Relaxed surfaces of YGeSn2 (Cmcm)

Miller indices refer to the conventional cell with roughly a = 4.3 Å, b = 22.1 Å, c = 4.1 Å. A slab's termination, or an adsorbate's site, needn't be the most stable one. Unless it was free, the lattice is the bulk crystal's, which may come from another functional.

A (041) slab (6 Ge, 12 Sn and 6 Y atoms), relaxed in r2SCAN with the first 10 atoms held:
24
Lattice="4.3294 0 0 2.1647 13.7452 0 0 0 25.0874" pbc="T T F"
Sn 2.165 7.531 10.821
Sn 4.329 11.148 10.958
Ge 2.165 1.18 11.216
Y 2.165 13.071 12.415
Sn 4.329 6.338 12.52
Sn 2.165 9.836 12.567
Y 4.329 3.102 12.673
Ge 2.165 1.248 13.871
Sn 2.165 5.025 14.129
Sn 4.329 8.642 14.266
Ge 2.164 3.921 8.231
Sn 2.17 11.347 8.513
Sn 4.334 13.339 8.755
Sn 4.327 8.896 9.025
Y 4.331 1.992 9.153
Y 4.33 5.552 9.416
Ge 2.166 3.699 10.709
Ge 4.328 12.474 14.378
Y 2.165 10.621 15.672
Y 4.328 0.436 15.934
Sn 2.167 7.277 16.062
Sn 2.16 2.834 16.333
Sn 4.324 4.826 16.574
Ge 4.33 12.252 16.857

A (041) slab (6 Ge, 12 Sn and 6 Y atoms), relaxed in r2SCAN with the first 15 atoms held:
24
Lattice="4.3294 0 0 2.1647 13.7452 0 0 0 25.0874" pbc="T T F"
Ge 2.164 3.921 6.981
Sn 2.17 11.347 7.263
Sn 4.334 13.339 7.505
Sn 4.327 8.896 7.775
Y 4.331 1.992 7.903
Y 4.33 5.552 8.166
Ge 2.166 3.699 9.459
Sn 2.165 7.531 9.571
Sn 4.329 11.148 9.708
Ge 2.165 1.18 9.966
Y 2.165 13.071 11.165
Sn 4.329 6.338 11.27
Sn 2.165 9.836 11.317
Y 4.329 3.102 11.423
Ge 2.165 1.248 12.621
Sn 2.168 5.052 13.121
Ge 4.328 12.467 13.121
Sn 4.326 8.512 13.185
Y 2.164 10.606 14.421
Y 4.327 0.418 14.691
Sn 2.163 7.298 15.002
Sn 2.162 2.758 15.159
Sn 4.326 4.73 15.503
Ge 4.329 12.232 15.598

A (041) slab with O added as an adsorbate (12 Ge, 1 O, 24 Sn and 12 Y atoms), relaxed in r2SCAN with the first 30 atoms held:
49
Lattice="8.6587 0 0 2.1647 13.7452 0 0 0 25.0874" pbc="T T F"
Ge 2.164 3.921 6.981
Ge 6.493 3.921 6.981
Sn 2.17 11.347 7.263
Sn 6.499 11.347 7.263
Sn 4.334 13.339 7.505
Sn 8.663 13.339 7.505
Sn 4.327 8.896 7.775
Sn 8.657 8.896 7.775
Y 4.331 1.992 7.903
Y 8.661 1.992 7.903
Y 4.33 5.552 8.166
Y 8.659 5.552 8.166
Ge 2.166 3.699 9.459
Ge 6.495 3.699 9.459
Sn 2.165 7.531 9.571
Sn 6.494 7.531 9.571
Sn 4.329 11.148 9.708
Sn 8.659 11.148 9.708
Ge 2.165 1.18 9.966
Ge 6.494 1.18 9.966
Y 2.165 13.071 11.165
Y 6.494 13.071 11.165
Sn 4.329 6.338 11.27
Sn 8.659 6.338 11.27
Sn 2.165 9.836 11.317
Sn 6.494 9.836 11.317
Y 4.329 3.102 11.423
Y 8.659 3.102 11.423
Ge 2.165 1.248 12.621
Ge 6.494 1.248 12.621
Sn 2.158 5.028 13.129
Sn 6.494 5.034 13.142
Sn 4.334 8.446 13.117
Ge 8.654 12.441 13.133
Sn 8.664 8.551 13.158
Ge 4.328 12.583 13.177
Y 2.398 10.608 14.542
Y 6.265 10.614 14.544
Y 8.56 0.444 14.665
Y 4.424 0.456 14.667
Sn 2.158 7.309 14.947
Sn 6.521 7.323 14.951
Sn 2.148 2.705 15.182
Sn 6.507 2.782 15.221
Sn 4.303 4.665 15.509
Sn 8.683 4.711 15.519
O 4.33 10.687 15.598
Ge 8.663 12.162 15.594
Ge 4.334 12.601 15.778

A (041) slab (12 Ge, 24 Sn and 12 Y atoms), relaxed in r2SCAN with the first 30 atoms held:
48
Lattice="8.6587 0 0 2.1647 13.7452 0 0 0 25.0874" pbc="T T F"
Ge 2.164 3.921 6.981
Ge 6.493 3.921 6.981
Sn 2.17 11.347 7.263
Sn 6.499 11.347 7.263
Sn 4.334 13.339 7.505
Sn 8.663 13.339 7.505
Sn 4.327 8.896 7.775
Sn 8.657 8.896 7.775
Y 4.331 1.992 7.903
Y 8.661 1.992 7.903
Y 4.33 5.552 8.166
Y 8.659 5.552 8.166
Ge 2.166 3.699 9.459
Ge 6.495 3.699 9.459
Sn 2.165 7.531 9.571
Sn 6.494 7.531 9.571
Sn 4.329 11.148 9.708
Sn 8.659 11.148 9.708
Ge 2.165 1.18 9.966
Ge 6.494 1.18 9.966
Y 2.165 13.071 11.165
Y 6.494 13.071 11.165
Sn 4.329 6.338 11.27
Sn 8.659 6.338 11.27
Sn 2.165 9.836 11.317
Sn 6.494 9.836 11.317
Y 4.329 3.102 11.423
Y 8.659 3.102 11.423
Ge 2.165 1.248 12.621
Ge 6.494 1.248 12.621
Sn 2.162 5.043 13.14
Sn 6.492 5.046 13.138
Ge 4.326 12.476 13.121
Ge 8.658 12.467 13.118
Sn 4.331 8.512 13.176
Sn 8.659 8.504 13.176
Y 2.161 10.61 14.412
Y 6.494 10.611 14.411
Y 4.331 0.422 14.682
Y 8.654 0.417 14.68
Sn 2.166 7.315 14.997
Sn 6.495 7.313 14.998
Sn 2.163 2.723 15.179
Sn 6.494 2.731 15.175
Sn 4.329 4.688 15.495
Sn 8.663 4.697 15.499
Ge 4.332 12.231 15.591
Ge 8.662 12.233 15.595
